Relaxed crystal structures

MgNi3O4 (I4/mmm), relaxed in r2SCAN+U:
{"group": "I4/mmm", "cell": {"a": 4.186, "c": 8.365}, "sites": [["Mg", "2a", 0, 0, 0], ["Ni", "2b", 0, 0, 0.5], ["Ni", "4d", 0, 0.5, 0.25], ["O", "4c", 0, 0.5, 0], ["O", "4e", 0, 0, 0.2501]]}

MgNi3O4 (P4/mmm), relaxed in r2SCAN+U:
{"group": "P4/mmm", "cell": {"a": 2.962, "c": 8.363}, "sites": [["Mg", "1a", 0, 0, 0], ["Ni", "2h", 0.5, 0.5, 0.251], ["Ni", "1b", 0, 0, 0.5], ["O", "1c", 0.5, 0.5, 0], ["O", "2g", 0, 0, 0.2505], ["O", "1d", 0.5, 0.5, 0.5]]}
